Relaxed structures: amorphous Cu75Y25

A learned potential made each cell by melting and quenching, and DFT then relaxed it at 0 K.

A cell of the glass, with its volume free (Cu75Y25), relaxed in r2SCAN:
100
Lattice="11.7501 0 0 0 11.7501 0 0 0 11.7501" pbc="T T T"
Y 8.071 8.629 0.035
Y 11.631 5.708 0.421
Cu 8.294 0.144 0.55
Cu 8.515 5.738 0.555
Cu 2.168 7.325 0.601
Cu 1.982 10.796 0.632
Cu 0.17 1.341 0.868
Cu 7.957 2.476 0.94
Y 5.888 4.22 0.997
Cu 5.71 1.312 1.213
Cu 0.328 8.832 1.273
Cu 2.482 4.613 1.397
Cu 5.516 8.75 1.416
Y 2.735 1.761 1.751
Cu 9.643 3.951 1.813
Cu 9.943 7.473 1.814
Cu 4.26 10.867 1.793
Cu 6.899 6.877 2.049
Cu 0.226 3.357 2.118
Cu 2.753 8.975 2.227
Cu 9.773 10.016 2.177
Cu 0.347 11.141 2.374
Y 4.21 6.533 2.725
Cu 1.474 6.836 2.837
Y 6.887 10.928 2.787
Y 9.72 1.223 2.911
Cu 11.225 5.568 3.096
Cu 6.841 2.39 3.212
Cu 4.216 3.493 3.392
Cu 8.25 8.432 3.398
Cu 4.79 1.035 3.481
Y 8.641 5.649 3.822
Cu 0.626 1.556 3.938
Cu 4.888 9.131 3.861
Cu 6.061 4.779 4.015
Y 11.375 8.414 4.142
Y 2.615 10.893 4.245
Cu 10.534 3.54 4.283
Y 1.704 4.306 4.399
Cu 2.83 8.035 4.649
Cu 9.11 10.374 4.618
Cu 11.3 11.229 4.598
Cu 6.354 7.166 4.788
Cu 2.919 1.788 4.93
Cu 8.223 3.026 5.127
Cu 7.555 0.657 5.155
Cu 6.923 9.399 5.269
Cu 5.367 11.315 5.314
Cu 10.941 5.823 5.544
Cu 9.871 1.241 5.895
Y 5.462 2.51 5.927
Cu 8.937 7.891 5.9
Cu 1.461 6.756 5.973
Cu 0.038 2.792 6.118
Cu 7.12 5.109 6.142
Y 4.278 5.792 6.375
Cu 1.445 9.207 6.444
Cu 10.773 9.78 6.499
Y 0.722 0.327 6.896
Cu 3.544 0.399 7.057
Cu 2.396 2.779 7.052
Y 4.592 9.311 7.07
Cu 0.778 4.816 7.157
Y 8.363 10.653 7.281
Y 9.581 4.074 7.452
Cu 5.998 0.298 7.605
Cu 8.027 1.709 7.574
Y 11.258 7.432 8.006
Cu 6.716 3.808 8.143
Cu 2.538 7.557 8.058
Y 7.276 6.908 8.392
Cu 2.244 10.102 8.54
Cu 10.23 0.887 8.59
Cu 4.289 2.263 8.616
Cu 0.257 2.75 8.599
Cu 11.398 10.298 8.813
Y 2.565 4.532 9.232
Cu 4.585 6.835 9.15
Cu 4.45 11.298 9.224
Cu 9.226 8.938 9.292
Cu 6.544 9.743 9.375
Cu 11.536 4.96 9.509
Cu 5.322 4.584 9.873
Y 1.851 0.802 9.997
Cu 8.426 11.3 9.957
Cu 9.48 6.225 10.061
Cu 1.453 6.948 10.13
Y 6.536 1.655 10.188
Cu 7.751 4.501 10.356
Cu 1.158 9.32 10.533
Y 10.018 2.687 10.784
Cu 10.856 8.082 10.941
Y 3.94 8.987 10.869
Cu 3.886 2.847 11.107
Cu 6.046 6.704 11.321
Cu 1.15 3.251 11.392
Cu 3.758 5.83 11.409
Y 10.764 10.936 11.446
Cu 4.108 0.32 11.46
Cu 6.169 10.792 11.61

A cell of the glass, with its volume free (Cu75Y25), relaxed in r2SCAN:
100
Lattice="11.71 0 0 0 11.71 0 0 0 11.71" pbc="T T T"
Y 8.626 1.69 0.042
Cu 3.565 4.105 0.197
Cu 5.937 0.744 0.411
Cu 5.898 3.231 0.478
Cu 11.529 1.98 0.569
Cu 10.623 5.969 0.554
Cu 9.546 10.255 0.818
Cu 3.633 1.693 0.95
Cu 5.276 5.798 1.004
Cu 0.953 7.245 1.021
Y 7.08 9.353 1.061
Y 1.07 4.358 1.305
Cu 9.996 3.623 1.665
Cu 9.533 7.88 1.668
Cu 4.686 8.245 1.771
Cu 11.581 9.362 1.861
Cu 2.344 8.938 1.975
Cu 10.353 0.478 2.068
Y 1.463 11.652 2.07
Cu 7.793 0.012 2.18
Cu 7.405 4.023 2.344
Cu 3.011 6.381 2.369
Cu 6.324 1.868 2.636
Cu 9.426 5.645 2.656
Y 4.785 11.187 2.744
Y 4.383 3.94 2.906
Cu 0.081 2.368 3.045
Cu 2.612 2 3.351
Y 6.562 6.63 3.385
Y 0.247 7.032 3.717
Y 9.459 10.116 3.834
Y 8.995 2.141 3.874
Cu 1.62 4.271 3.951
Cu 9.15 7.413 4.207
Cu 6.439 9.353 4.181
Cu 11.474 0.312 4.345
Y 3.547 8.462 4.424
Cu 0.947 9.817 4.423
Cu 10.905 4.297 4.485
Cu 7.023 0.161 4.571
Cu 8.429 4.838 4.632
Cu 4.759 1.561 4.71
Cu 6.455 3.45 4.662
Cu 2.728 11.668 4.705
Cu 3.218 5.735 4.837
Y 1.141 2.229 5.745
Cu 4.924 10.916 5.711
Cu 4.266 3.702 5.873
Cu 5.424 5.969 5.959
Cu 7.524 7.423 5.954
Cu 9.229 0.531 6.148
Cu 1.024 5.308 6.13
Cu 10.076 8.641 6.131
Cu 0.997 7.977 6.225
Cu 11.223 10.753 6.329
Cu 5.289 8.445 6.545
Cu 9.438 3.099 6.561
Cu 7.27 4.589 6.698
Y 9.894 5.985 6.686
Y 7.486 10.085 6.8
Cu 3.739 1.244 6.955
Y 6.664 1.818 7.051
Y 2.46 10.395 7.204
Cu 11.036 1.056 7.624
Y 3.138 6.479 7.596
Cu 2.745 3.459 7.666
Cu 11.497 9.124 8.045
Cu 5.171 4.244 8.082
Cu 5.145 11.138 8.181
Cu 0.412 6.776 8.338
Cu 9.182 8.225 8.413
Cu 1.685 1.334 8.547
Y 11.656 3.835 8.479
Y 6.783 6.681 8.616
Cu 9.008 1.888 8.801
Cu 8.657 4.271 8.759
Cu 4.518 8.655 8.865
Cu 1.969 8.691 9.284
Cu 0.703 10.93 9.397
Y 9.477 10.913 9.356
Cu 6.762 9.578 9.604
Cu 6.808 0.443 9.719
Cu 2.765 4.685 9.702
Cu 9.946 6.06 9.696
Y 4.201 2.087 9.831
Cu 6.878 3.041 9.811
Cu 11.257 1.467 9.991
Cu 5.258 5.002 10.36
Cu 0.673 5.729 10.541
Cu 1.501 2.916 10.686
Cu 8.408 8.062 10.713
Y 11.151 8.356 10.745
Y 4.232 10.486 10.925
Cu 1.913 0.586 11.012
Cu 10.491 3.847 10.951
Cu 5.894 7.622 11.053
Y 3.229 7.071 11.227
Cu 1.6 9.811 11.538
Cu 11.359 11.337 11.588
Y 7.926 5.361 11.704

A cell of the glass, with its volume free (Cu75Y25), relaxed in r2SCAN:
100
Lattice="11.7584 0 0 0 11.7584 0 0 0 11.7584" pbc="T T T"
Cu 7.969 4.65 0.096
Cu 7.345 0.726 0.253
Cu 2.808 3.027 0.382
Cu 1.74 10.846 0.505
Cu 6.765 6.716 0.625
Cu 4.274 7.031 0.71
Y 9.015 10.105 0.657
Cu 2.658 5.367 1.246
Cu 0.362 6.23 1.35
Y 11.526 1.394 1.361
Cu 10.19 4.28 1.358
Cu 5.151 2.037 1.503
Cu 5.851 8.889 1.512
Cu 4.046 10.849 1.481
Cu 2.582 1.047 1.61
Cu 5.772 4.509 1.594
Y 2.183 8.388 1.987
Cu 10.814 8.108 2.138
Cu 11.631 10.4 2.156
Y 7.971 2.762 2.339
Cu 0.716 3.995 2.323
Cu 8.172 7.952 2.284
Cu 8.021 5.57 2.385
Cu 9.331 0.233 2.589
Y 6.479 11.494 2.887
Y 3.437 3.652 3.265
Y 5.268 6.75 3.392
Cu 3.911 0.861 3.485
Cu 4.457 9.578 3.509
Cu 1.748 6.006 3.564
Cu 10.626 2.749 3.693
Cu 1.349 1.747 3.808
Y 10.52 5.764 3.819
Cu 5.723 2.335 4.124
Cu 6.832 8.984 4.087
Cu 11.163 0.155 4.183
Cu 6.797 4.519 4.286
Y 9.595 9.52 4.25
Y 2.015 10.815 4.408
Cu 0.46 8.145 4.491
Cu 7.944 6.792 4.575
Cu 8.788 1.152 4.716
Cu 2.933 7.934 4.705
Cu 0.852 3.862 4.825
Cu 8.849 3.735 5.344
Cu 4.949 0.144 5.479
Cu 4.89 4.129 5.731
Cu 7.37 10.945 5.671
Cu 4.179 6.431 6.142
Y 5.008 9.307 6.292
Y 11.157 1.849 6.363
Y 1.426 6.023 6.439
Y 3.07 2.135 6.544
Cu 10.802 4.528 6.503
Cu 9.432 6.419 6.483
Cu 7.917 8.466 6.451
Cu 9.678 11.256 6.452
Y 6.906 2.015 6.593
Cu 1.92 8.914 6.719
Cu 0.525 11.074 6.766
Y 6.756 5.73 7.065
Y 10.845 8.665 7.27
Cu 3.021 11.151 7.284
Cu 3.866 4.669 7.883
Cu 5.172 0.292 7.966
Cu 9.109 1.258 8.181
Cu 0.551 3.585 8.243
Cu 1.299 1.09 8.478
Cu 6.433 8.047 8.533
Cu 10.997 5.767 8.569
Y 7.744 10.518 8.6
Cu 5.21 2.797 8.749
Cu 8.859 7.267 8.721
Cu 10.782 11.325 8.69
Y 3.588 7.553 8.817
Y 8.993 3.901 9.147
Cu 1.908 5.441 9.176
Cu 4.848 10.007 9.268
Cu 7.034 1.354 9.526
Cu 2.701 2.985 9.462
Y 1.603 10.167 9.476
Cu 0.454 7.52 9.55
Cu 11.113 1.809 9.821
Cu 7.095 6.108 10.004
Cu 10.221 9.202 9.969
Cu 9.208 0.421 10.462
Cu 7.819 8.454 10.605
Y 4.578 4.83 10.745
Y 4.333 0.804 10.752
Cu 5.538 8.058 10.778
Cu 1.541 1.228 10.923
Y 0.511 4.201 11.097
Cu 11.359 11.211 11.085
Cu 2.075 7.003 11.226
Cu 6.512 2.878 11.303
Cu 3.607 9.32 11.378
Cu 6.166 10.42 11.419
Y 9.812 6.721 11.495
Cu 9.286 2.53 11.553
Cu 0.19 8.804 11.748

A cell of the glass, with its volume free (Cu75Y25), relaxed in r2SCAN:
100
Lattice="11.7851 0 0 0 11.7851 0 0 0 11.7851" pbc="T T T"
Cu 9.789 0.345 0.138
Cu 3.196 8.241 0.107
Cu 7.635 3.715 0.433
Cu 0.824 8.6 0.546
Cu 7.502 7.773 0.628
Cu 10.035 3.07 0.837
Y 4.77 4.047 1.001
Cu 5.108 6.996 0.96
Y 2.789 10.85 0.963
Cu 0.152 4.496 1.064
Cu 5.501 9.7 1.074
Cu 4.9 0.971 1.204
Cu 11.124 6.827 1.241
Cu 2.578 1.867 1.421
Y 9.803 9.485 1.462
Cu 7.392 11.196 1.579
Cu 6.979 5.697 1.815
Cu 0.06 11.716 1.825
Y 2.044 6.52 2.049
Cu 0.187 2.344 2.345
Cu 6.654 2.257 2.368
Cu 3.964 8.536 2.45
Cu 2.123 3.814 2.639
Cu 8.648 4.179 2.645
Cu 9.11 6.801 2.566
Y 9.269 1.286 2.762
Cu 1.106 9.684 2.875
Cu 4.639 6.008 3.217
Cu 4.275 2.459 3.286
Cu 11.422 7.868 3.362
Y 6.603 8.019 3.493
Y 5.625 11.598 3.712
Cu 8.389 10.554 3.753
Y 11.192 4.735 3.891
Cu 3.387 10.097 4.031
Y 1.92 0.891 4.1
Cu 11.024 10.972 4.132
Y 6.436 4.299 4.504
Cu 3.405 7.618 4.609
Cu 8.683 5.769 4.731
Cu 11.118 1.802 4.758
Cu 7.249 1.665 4.852
Cu 1.104 6.856 4.963
Cu 9.045 3.254 5.088
Y 2.999 4.438 5.192
Y 9.595 8.445 5.397
Cu 4.954 2.109 5.676
Y 1.405 9.606 5.734
Cu 7.215 9.923 5.721
Cu 5.004 6.322 5.948
Cu 3.932 11.652 5.957
Y 9.233 0.19 6.207
Cu 0.709 2.925 6.288
Cu 6.401 0.191 6.68
Cu 0.188 0.424 6.658
Cu 0.583 5.273 6.687
Cu 10.074 5.987 6.664
Y 4.823 9.063 6.737
Cu 2.818 1.997 6.786
Cu 2.587 6.989 6.924
Cu 7.177 2.906 7.024
Cu 0.136 7.594 7.14
Cu 5.015 4.166 7.294
Cu 11.082 9.914 7.433
Cu 2.332 11.502 7.661
Y 10.095 3.48 7.768
Y 7.35 6.084 7.784
Cu 7.615 8.932 7.855
Cu 9.839 7.851 8.33
Cu 4.409 6.315 8.399
Cu 1.11 1.797 8.513
Cu 8.039 1.292 8.618
Y 4.92 1.55 8.55
Cu 10.533 1.03 8.765
Y 2.245 4.421 8.809
Cu 11.364 6.045 8.923
Cu 4.025 10.442 8.941
Cu 6.541 10.922 8.951
Cu 0.472 11.231 9.107
Y 1.711 8.627 9.417
Cu 7.332 3.638 9.557
Y 9.391 10.442 9.561
Cu 4.967 4.199 9.858
Cu 2.58 0.196 10.054
Cu 8.228 7.914 10.11
Y 5.444 8.32 10.18
Cu 11.581 4.064 10.311
Cu 9.459 2.526 10.391
Cu 10.832 8.033 10.673
Cu 3.557 6.075 10.855
Cu 4.954 11.306 10.94
Cu 3.67 2.136 11.01
Cu 6.564 5.748 10.964
Cu 0.869 6.216 11.084
Y 7.096 1.245 11.245
Y 0.449 1.636 11.312
Y 9.412 5.59 11.25
Cu 7.345 10.076 11.302
Cu 11.769 10.569 11.336
Cu 2.186 4.087 11.665

A cell of the glass, with its volume free (Cu75Y25), relaxed in r2SCAN:
100
Lattice="11.7457 0 0 0 11.7457 0 0 0 11.7457" pbc="T T T"
Y 5.305 8.697 0.025
Cu 7.598 1.178 0.113
Cu 0.124 1.656 0.37
Cu 2.791 10.173 0.561
Y 2.742 3.572 0.799
Cu 3.605 6.408 0.778
Cu 6.097 2.909 0.932
Cu 11.463 4.151 1.013
Cu 11.73 8.907 1.131
Cu 2.429 0.76 1.216
Cu 1.033 6.235 1.212
Y 9.828 6.662 1.305
Y 9.81 11.475 1.328
Cu 8.098 9.124 1.495
Cu 6.731 11.183 1.743
Cu 7.108 6.884 1.797
Cu 8.201 4.206 1.872
Cu 0.75 11.043 2.106
Cu 10.068 2.555 2.19
Cu 4.439 10.667 2.256
Cu 4.535 1.623 2.407
Cu 4.988 7.677 2.594
Cu 0.696 1.86 2.669
Y 2.347 8.5 2.722
Y 5.334 4.88 3.024
Cu 2.65 5.584 2.964
Cu 10.053 9.115 2.968
Y 7.296 1.796 3.314
Cu 0.008 7.348 3.315
Cu 2.73 3.027 3.45
Cu 8.311 10.809 3.533
Y 0.051 4.48 3.766
Cu 8.083 5.682 3.801
Y 2.662 0.181 4.11
Cu 0.249 9.87 4.238
Cu 5.841 11.313 4.232
Cu 9.222 3.527 4.303
Cu 4.471 9.392 4.36
Y 7.172 8.401 4.457
Y 10.621 0.76 4.636
Cu 9.762 7.286 4.62
Cu 4.748 2.645 4.682
Cu 4.022 6.927 4.718
Cu 1.687 6.535 4.95
Cu 6.945 3.906 5.16
Cu 1.275 2.442 5.308
Cu 9.68 9.784 5.301
Cu 3.041 4.414 5.418
Cu 2.552 8.876 5.71
Cu 7.988 11.6 5.795
Cu 5.967 5.995 5.868
Cu 5.989 1.22 6.076
Cu 8.305 2.284 6.335
Cu 10.749 3.123 6.285
Cu 1.114 10.829 6.299
Cu 3.41 1.755 6.46
Cu 0.429 5.079 6.475
Y 0.023 7.982 6.535
Cu 5.072 8.261 6.464
Y 9.064 5.367 6.58
Cu 8.989 8.255 7.05
Cu 0.196 1.172 7.086
Cu 7.056 9.788 7.115
Y 4.293 10.848 7.081
Y 5.449 3.673 7.497
Y 3.111 6.434 7.464
Y 10.376 10.745 7.923
Y 1.769 3.263 8.101
Cu 9.768 1.921 8.185
Cu 1.889 9.447 8.195
Cu 1.987 0.283 8.336
Y 6.693 7.197 8.478
Y 7.302 0.655 8.64
Cu 8.056 3.804 8.725
Cu 10.713 4.195 8.671
Cu 0.432 6.125 8.65
Cu 4.224 1.42 8.862
Cu 4.12 8.511 8.962
Cu 10.43 7.847 9.232
Cu 8.344 9.402 9.239
Cu 5.928 10.081 9.38
Cu 11.619 1.511 9.54
Cu 9.067 5.886 9.79
Cu 3.409 10.614 9.872
Cu 4.061 3.719 10.031
Cu 4.294 6.275 10.092
Cu 6.269 2.709 10.178
Cu 9.609 0.231 10.347
Cu 2.143 5.248 10.256
Cu 2.287 1.594 10.477
Cu 0.56 3.522 10.598
Y 1.653 7.904 10.631
Y 0.691 10.975 10.736
Cu 11.326 5.711 10.828
Y 9.427 3.086 11.037
Cu 8.034 7.829 11.119
Cu 10.007 9.388 11.102
Cu 7.623 10.562 11.202
Y 6.56 5.257 11.324
Y 4.871 0.541 11.503

A cell of the glass, with its volume free (Cu75Y25), relaxed in r2SCAN:
100
Lattice="11.7376 0 0 0 11.7376 0 0 0 11.7376" pbc="T T T"
Cu 4.497 2.254 0.025
Y 7.991 1.127 0.051
Y 1.601 2.442 0.281
Cu 1.885 11.211 0.335
Y 4.879 6.33 0.356
Cu 2.869 8.662 0.396
Cu 6.406 3.711 0.565
Y 4.678 11.024 0.704
Cu 2.263 5.362 0.817
Cu 0.326 9.396 0.94
Y 9.21 9.902 1.306
Cu 10.453 2.087 1.437
Y 11.276 4.794 1.417
Cu 6.643 8.662 1.375
Y 8.08 5.858 1.562
Cu 4.01 3.795 1.725
Cu 10.605 7.507 1.666
Cu 5.751 1.72 2.109
Cu 3.037 1.023 2.213
Cu 6.942 11.177 2.239
Cu 7.996 2.974 2.358
Cu 4.47 8.493 2.401
Cu 2.581 10.139 2.47
Cu 9.019 0.685 2.83
Y 1.579 7.448 2.766
Y 0.095 11.613 2.791
Cu 6.023 4.447 3.002
Cu 1.048 2.503 3.148
Cu 2.16 4.58 3.136
Cu 4.086 6.005 3.206
Cu 8.51 8.016 3.241
Cu 6.247 7.024 3.447
Cu 4.731 11.223 3.491
Cu 10.866 8.84 3.691
Cu 10.255 6.343 3.785
Cu 6.522 9.428 3.882
Y 10.07 3.161 4.234
Cu 8.999 10.302 4.169
Y 4.145 2.488 4.326
Cu 8.057 5.465 4.373
Cu 2.514 0.034 4.451
Cu 1.252 9.703 4.578
Cu 0.336 5.06 4.675
Cu 7.167 3.339 4.837
Y 7.07 0.509 4.853
Y 3.823 8.833 5.134
Cu 0.412 1.276 5.201
Cu 2.54 6.015 5.185
Cu 9.804 0.624 5.335
Cu 1.867 3.422 5.506
Cu 11.079 10.401 5.784
Y 5.309 5.429 5.879
Cu 4.525 11.652 5.889
Y 7.985 7.738 5.965
Cu 10.029 5.232 6.139
Y 0.087 7.496 6.174
Cu 6.221 9.925 6.494
Cu 8.801 10.37 6.64
Cu 8.779 2.471 6.752
Cu 11.496 3.144 6.768
Cu 6.31 2.478 6.874
Cu 3.981 3.087 7.11
Cu 7.838 4.735 7.09
Cu 1.319 9.902 7.076
Y 2.12 0.965 7.23
Cu 5.342 7.857 7.295
Cu 3.694 10.213 7.653
Cu 2.747 7.793 7.76
Y 2.078 4.935 7.896
Cu 4.756 0.917 8.028
Cu 9.617 6.927 7.982
Y 10.638 0.656 8.098
Cu 10.527 9.296 8.098
Y 7.266 11.662 8.436
Cu 7.035 6.577 8.607
Cu 7.978 8.919 8.709
Cu 4.531 6.174 8.898
Y 10.199 4.436 8.985
Cu 0.32 6.973 8.967
Cu 8.39 2.418 9.25
Cu 0.787 2.828 9.174
Y 5.817 3.653 9.412
Cu 3.287 2.208 9.552
Y 4.887 8.977 9.723
Y 1.204 9.506 9.878
Cu 3.304 11.52 9.853
Cu 1.039 0.607 9.998
Cu 9.465 10.509 10.093
Cu 5.534 0.729 10.284
Cu 2.63 6.905 10.253
Cu 0.868 5.025 10.529
Cu 3.323 4.422 10.554
Cu 7.787 5.385 10.565
Y 9.874 7.609 10.613
Cu 10.645 2.047 10.677
Cu 7.134 7.726 10.91
Cu 7.142 10.199 11.039
Cu 8.997 3.668 11.64
Cu 11.103 11.58 11.634
Cu 0.74 7.145 11.727
